Relaxed surfaces of Rb2Na2Sn2Sb2BrCl (P-3m1)

Miller indices refer to the conventional cell with roughly a = 4.3 Å, c = 19.8 Å. A slab's termination, or an adsorbate's site, needn't be the most stable one. Unless it was free, the lattice is the bulk crystal's, which may come from another functional.

A (10-13) slab (4 Br, 4 Cl, 8 Na, 8 Rb, 8 Sb and 8 Sn atoms), relaxed in r2SCAN+rVV10 with the first 15 atoms held:
40
Lattice="4.3526 0 0 2.1763 23.0326 0 0 0 29.6369" pbc="T T F"
Sb 2.176 1.524 13.037
Rb 4.353 9.27 13.076
Cl 2.176 6.89 13.177
Rb 4.353 4.509 13.277
Sb 2.176 12.255 13.316
Na 2.176 19.513 14.522
Sn 4.353 22.065 14.518
Br 4.353 17.48 14.818
Sn 4.353 12.896 15.119
Na 2.176 15.448 15.115
Sb 2.176 22.706 16.321
Rb 2.176 7.42 16.36
Cl 4.353 5.039 16.46
Rb 2.176 2.658 16.561
Sb 4.353 10.404 16.6
Sn 2.176 1.858 8.738
Rb 2.176 11.525 9.611
Sb 4.353 3.497 9.723
Cl 4.353 9.051 9.837
Rb 2.176 6.668 9.864
Sb 4.353 14.614 10.016
Sn 4.353 0.905 11.188
Na 4.353 21.285 11.326
Br 2.176 19.346 11.573
Sn 2.176 14.737 11.817
Na 4.353 17.341 11.782
Na 4.353 17.739 17.555
Sn 2.176 20.096 17.715
Br 2.176 15.812 17.985
Na 4.353 13.847 18.299
Sn 2.176 11.064 18.442
Sb 4.353 20.166 19.661
Cl 2.176 2.841 19.815
Rb 4.353 5.223 19.782
Rb 4.353 0.274 19.976
Sb 2.176 8.566 20.003
Na 2.176 17.531 20.413
Sn 4.353 10.111 21.074
Br 4.353 14.952 21.107
Na 2.176 13.067 21.173

A (10-12) slab (3 Br, 3 Cl, 6 Na, 6 Rb, 6 Sb and 6 Sn atoms), relaxed in r2SCAN+rVV10:
30
Lattice="4.3526 0 0 0 21.4349 0 0 0 24.9564" pbc="T T F"
Rb 2.176 12.067 8.175
Sb 0 15.008 8.354
Sn 2.176 2.896 8.622
Na 0 0.258 8.7
Cl 0 9.697 8.717
Br 2.176 19.879 9.063
Rb 2.176 7.431 9.202
Sb 0 4.459 9.605
Na 0 17.965 9.618
Sn 2.176 15.57 10.098
Sn 0 2.074 11.375
Sb 2.176 13.261 11.836
Rb 0 10.336 11.867
Na 2.176 20.715 11.904
Cl 2.176 8.066 12.478
Br 0 18.783 12.478
Sb 2.176 2.871 13.12
Rb 0 5.796 13.089
Na 2.176 16.852 13.052
Sn 0 14.058 13.581
Sn 2.176 0.562 14.858
Na 0 19.602 15.338
Sb 0 11.673 15.351
Rb 2.176 8.701 15.755
Br 2.176 17.688 15.893
Cl 0 6.435 16.239
Sn 2.176 13.236 16.335
Na 0 15.874 16.256
Sb 0 1.124 16.602
Rb 2.176 4.065 16.781

A (10-13) slab (4 Br, 4 Cl, 8 Na, 8 Rb, 8 Sb and 8 Sn atoms), relaxed in r2SCAN+rVV10 with the first 15 atoms held:
40
Lattice="4.3526 0 0 2.1763 23.0326 0 0 0 28.9967" pbc="T T F"
Na 4.353 17.663 12.68
Sn 2.176 20.214 12.675
Br 2.176 15.63 12.976
Sn 2.176 11.045 13.277
Na 4.353 13.597 13.273
Rb 4.353 5.569 14.518
Sb 4.353 20.855 14.479
Cl 2.176 3.188 14.618
Rb 4.353 0.807 14.719
Sb 2.176 8.554 14.757
Na 2.176 15.812 15.963
Sn 4.353 18.364 15.959
Br 4.353 13.779 16.26
Sn 4.353 9.194 16.561
Na 2.176 11.746 16.557
Rb 4.353 9.789 7.773
Cl 2.176 7.18 7.857
Rb 4.353 4.954 7.96
Sb 2.176 12.686 8.282
Sn 4.353 22.507 9.224
Na 2.176 19.616 9.515
Br 4.353 17.615 9.749
Na 2.176 15.515 9.907
Sn 4.353 12.962 10.09
Cl 4.353 5.009 11.125
Rb 2.176 7.498 11.134
Sb 2.176 22.678 11.128
Rb 2.176 2.632 11.46
Sb 4.353 10.389 11.514
Sb 2.176 19.148 17.678
Cl 4.353 1.253 17.961
Rb 2.176 3.593 17.955
Sb 4.353 6.605 17.987
Rb 4.353 21.972 18.269
Na 4.353 14.088 19.197
Sn 2.176 7.797 19.369
Br 2.176 12.243 19.482
Sn 2.176 17.051 19.528
Na 4.353 10.316 19.584
Sb 4.353 16.556 21.126

A (10-13) slab (4 Br, 4 Cl, 8 Na, 8 Rb, 8 Sb and 8 Sn atoms), relaxed in r2SCAN+rVV10 with the first 15 atoms held:
40
Lattice="4.3526 0 0 2.1763 23.0326 0 0 0 28.9967" pbc="T T F"
Na 4.353 17.663 12.68
Sn 2.176 20.214 12.675
Br 2.176 15.63 12.976
Sn 2.176 11.045 13.277
Na 4.353 13.597 13.273
Rb 4.353 5.569 14.518
Sb 4.353 20.855 14.479
Cl 2.176 3.188 14.618
Rb 4.353 0.807 14.719
Sb 2.176 8.554 14.757
Na 2.176 15.812 15.963
Sn 4.353 18.364 15.959
Br 4.353 13.779 16.26
Sn 4.353 9.194 16.561
Na 2.176 11.746 16.557
Rb 4.353 9.821 7.766
Cl 2.176 7.22 7.857
Rb 4.353 4.982 7.954
Sb 2.176 12.779 8.229
Sn 4.353 22.505 9.221
Na 2.176 19.624 9.524
Br 4.353 17.617 9.736
Na 2.176 15.559 9.907
Sn 4.353 12.954 10.046
Cl 4.353 5.028 11.116
Rb 2.176 7.507 11.142
Sb 2.176 22.695 11.129
Rb 2.176 2.64 11.461
Sb 4.353 10.409 11.5
Sb 2.176 19.139 17.679
Cl 4.353 1.254 17.958
Rb 2.176 3.583 17.963
Sb 4.353 6.608 17.988
Rb 4.353 21.958 18.289
Na 4.353 14.138 19.216
Sn 2.176 7.816 19.364
Br 2.176 12.251 19.469
Sn 2.176 16.947 19.458
Na 4.353 10.353 19.594
Sb 4.353 16.633 21.125

A (0001) slab (2 Br, 2 Cl, 4 Na, 4 Rb, 4 Sb and 4 Sn atoms), relaxed in r2SCAN+rVV10 with the first 10 atoms held:
20
Lattice="4.3526 0 0 0 7.5389 0 0 0 35.9654" pbc="T T F"
Sn 0 2.513 13.422
Sn 2.176 6.282 13.422
Sb 2.176 1.256 14.866
Sb 0 5.026 14.866
Rb 0 2.513 17.583
Rb 2.176 6.282 17.583
Cl 0 0 19.608
Cl 2.176 3.769 19.608
Rb 2.176 1.256 21.633
Rb 0 5.026 21.633
Na 2.176 6.262 8.538
Br 0 0.034 9.542
Br 2.176 3.776 9.57
Na 2.176 1.375 11.183
Na 0 4.906 11.192
Sb 0 2.537 24.313
Sb 2.176 6.243 24.391
Sn 2.176 1.231 25.731
Sn 0 5.045 25.871
Na 0 2.474 27.621

A (10-14) slab (8 Br, 8 Cl, 16 Na, 16 Rb, 16 Sb and 16 Sn atoms), relaxed in r2SCAN+rVV10 with the first 22 atoms held:
80
Lattice="8.7052 0 0 0 25.099 0 0 0 27.954" pbc="T T F"
Sb 2.176 11.057 12.015
Sb 6.529 11.057 12.015
Sb 0 23.29 13.349
Sb 4.353 23.29 13.349
Sn 0 11.457 13.887
Sn 4.353 11.457 13.887
Rb 2.176 1.118 13.977
Rb 6.529 1.118 13.977
Cl 0 3.492 14.189
Cl 4.353 3.492 14.189
Na 2.176 13.987 14.217
Na 6.529 13.987 14.217
Br 0 16.041 14.189
Br 4.353 16.041 14.189
Na 2.176 18.095 14.161
Na 6.529 18.095 14.161
Rb 2.176 5.865 14.401
Rb 6.529 5.865 14.401
Sn 0 20.626 14.491
Sn 4.353 20.626 14.491
Sb 0 8.793 15.029
Sb 4.353 8.793 15.029
Rb 2.176 6.742 7.664
Cl 0.055 8.891 8.049
Cl 4.297 8.891 8.049
Rb 6.529 11.17 8.222
Rb 2.176 11.276 8.22
Br 0.01 19.337 8.251
Br 4.342 19.337 8.251
Na 2.176 21.245 8.434
Na 6.529 21.217 8.392
Na 2.176 16.788 8.654
Na 6.529 16.772 8.656
Sn 4.384 24.067 8.909
Sn 8.674 24.067 8.909
Sb 4.359 14.146 9.107
Sb 8.699 14.146 9.107
Sb 6.529 0.413 10.121
Sb 2.176 0.288 10.225
Cl 2.176 5.728 10.804
Rb 4.362 3.385 10.881
Rb 8.696 3.385 10.881
Sn 2.176 13.886 11.039
Sn 6.529 13.879 11.04
Na 0.005 20.175 11.129
Na 4.347 20.175 11.129
Cl 6.529 5.676 11.184
Rb 4.408 8.205 11.155
Rb 8.649 8.205 11.155
Br 2.176 18.196 11.31
Br 6.529 18.214 11.303
Sn 6.529 22.86 11.341
Na 4.355 16.228 11.445
Na 8.703 16.228 11.445
Sn 2.176 22.788 11.501
Sb 2.176 21.065 16.33
Sb 6.529 21.021 16.404
Sn 2.176 9.188 16.928
Sn 6.529 9.182 16.935
Rb 0.01 23.917 17.006
Rb 4.342 23.917 17.006
Na 0.014 11.729 17.146
Na 4.339 11.729 17.146
Na 4.389 15.622 17.127
Na 8.669 15.622 17.127
Cl 6.529 1.138 17.246
Cl 2.176 1.156 17.244
Br 6.529 13.691 17.183
Br 2.176 13.762 17.157
Sn 6.529 18.254 17.272
Rb 4.355 3.511 17.519
Rb 8.703 3.511 17.519
Sb 2.176 6.47 18.089
Sb 6.529 6.461 18.1
Sn 2.176 18.862 18.08
Sn 4.354 7.979 19.247
Sn 8.703 7.979 19.247
Sb 4.44 17.937 19.254
Sb 8.617 17.937 19.254
Rb 6.529 20.661 20.174

A (10-14) slab (8 Br, 8 Cl, 16 Na, 16 Rb, 16 Sb and 16 Sn atoms), relaxed in r2SCAN+rVV10 with the first 22 atoms held:
80
Lattice="8.7052 0 0 0 25.099 0 0 0 27.954" pbc="T T F"
Sb 2.176 11.057 12.015
Sb 6.529 11.057 12.015
Sb 0 23.29 13.349
Sb 4.353 23.29 13.349
Sn 0 11.457 13.887
Sn 4.353 11.457 13.887
Rb 2.176 1.118 13.977
Rb 6.529 1.118 13.977
Cl 0 3.492 14.189
Cl 4.353 3.492 14.189
Na 2.176 13.987 14.217
Na 6.529 13.987 14.217
Br 0 16.041 14.189
Br 4.353 16.041 14.189
Na 2.176 18.095 14.161
Na 6.529 18.095 14.161
Rb 2.176 5.865 14.401
Rb 6.529 5.865 14.401
Sn 0 20.626 14.491
Sn 4.353 20.626 14.491
Sb 0 8.793 15.029
Sb 4.353 8.793 15.029
Rb 2.176 6.738 7.663
Cl 0.057 8.892 8.048
Cl 4.296 8.892 8.048
Rb 6.529 11.171 8.217
Rb 2.176 11.278 8.212
Br 0.002 19.321 8.245
Br 4.351 19.321 8.245
Na 2.176 21.232 8.407
Na 6.529 21.224 8.405
Na 2.176 16.814 8.644
Na 6.529 16.815 8.641
Sn 0.003 24.06 8.88
Sn 4.349 24.06 8.88
Sb 4.359 14.163 9.095
Sb 8.699 14.163 9.095
Sb 2.176 0.348 10.158
Sb 6.529 0.331 10.163
Cl 2.176 5.717 10.797
Rb 4.378 3.377 10.876
Rb 8.68 3.377 10.876
Sn 2.176 13.884 11.026
Sn 6.529 13.878 11.029
Na 0.002 20.184 11.126
Na 4.35 20.184 11.126
Cl 6.529 5.679 11.183
Rb 4.407 8.199 11.151
Rb 8.651 8.199 11.151
Br 2.176 18.207 11.308
Br 6.529 18.208 11.304
Na 4.355 16.236 11.443
Na 8.703 16.236 11.443
Sn 2.176 22.835 11.413
Sn 6.529 22.817 11.408
Sb 2.176 21.042 16.342
Sb 6.529 21.019 16.403
Sn 2.176 9.188 16.935
Sn 6.529 9.183 16.942
Rb 0.008 23.915 17.003
Rb 4.345 23.915 17.003
Na 0.015 11.737 17.15
Na 4.337 11.737 17.15
Na 4.392 15.628 17.132
Na 8.666 15.628 17.132
Cl 2.176 1.156 17.239
Br 6.529 13.691 17.18
Br 2.176 13.767 17.155
Cl 6.529 1.142 17.254
Sn 6.529 18.253 17.283
Rb 4.355 3.509 17.52
Rb 8.703 3.509 17.52
Sb 2.176 6.478 18.095
Sb 6.529 6.47 18.105
Sn 2.176 18.843 18.11
Sn 4.355 7.974 19.287
Sn 8.703 7.974 19.287
Sb 4.456 17.923 19.276
Sb 8.602 17.923 19.276
Rb 6.529 20.665 20.181

A (11-20) slab (5 Br, 5 Cl, 10 Na, 10 Rb, 10 Sb and 10 Sn atoms), relaxed in r2SCAN+rVV10:
50
Lattice="7.5389 0 0 0 20.0654 0 0 0 24.6052" pbc="T T F"
Rb 2.443 7.894 7.532
Rb 5.096 12.171 7.532
Cl 0 10.033 7.584
Sb 5.22 5.22 7.811
Sb 2.318 14.846 7.811
Br 0 0 8.144
Na 5.375 1.804 8.194
Na 2.164 18.261 8.194
Sn 3.066 3.885 8.922
Sn 4.473 16.181 8.922
Cl 3.769 10.033 9.708
Rb 6.283 8.178 9.843
Rb 1.256 11.887 9.843
Br 3.769 0 10.177
Na 1.259 1.593 10.22
Sn 6.354 4.03 10.236
Sb 1.213 5.652 10.165
Sb 6.325 14.414 10.165
Sn 1.185 16.035 10.236
Na 6.28 18.472 10.22
Br 0 0 12.303
Na 5.023 1.705 12.303
Sn 2.587 4.123 12.303
Sb 5.096 5.593 12.303
Rb 2.634 8.303 12.303
Cl 0 10.033 12.303
Rb 4.905 11.762 12.303
Sb 2.443 14.473 12.303
Sn 4.952 15.943 12.303
Na 2.515 18.361 12.303
Br 3.769 0 14.428
Na 1.259 1.593 14.385
Sn 6.354 4.03 14.37
Sb 1.213 5.652 14.44
Sb 6.325 14.414 14.44
Sn 1.185 16.035 14.37
Na 6.28 18.472 14.385
Rb 6.283 8.178 14.762
Rb 1.256 11.887 14.762
Cl 3.769 10.033 14.898
Sn 3.066 3.885 15.683
Sn 4.473 16.181 15.683
Na 5.375 1.804 16.411
Na 2.164 18.261 16.411
Br 0 0 16.461
Sb 5.22 5.22 16.794
Sb 2.318 14.846 16.794
Cl 0 10.033 17.021
Rb 2.443 7.894 17.073
Rb 5.096 12.171 17.073
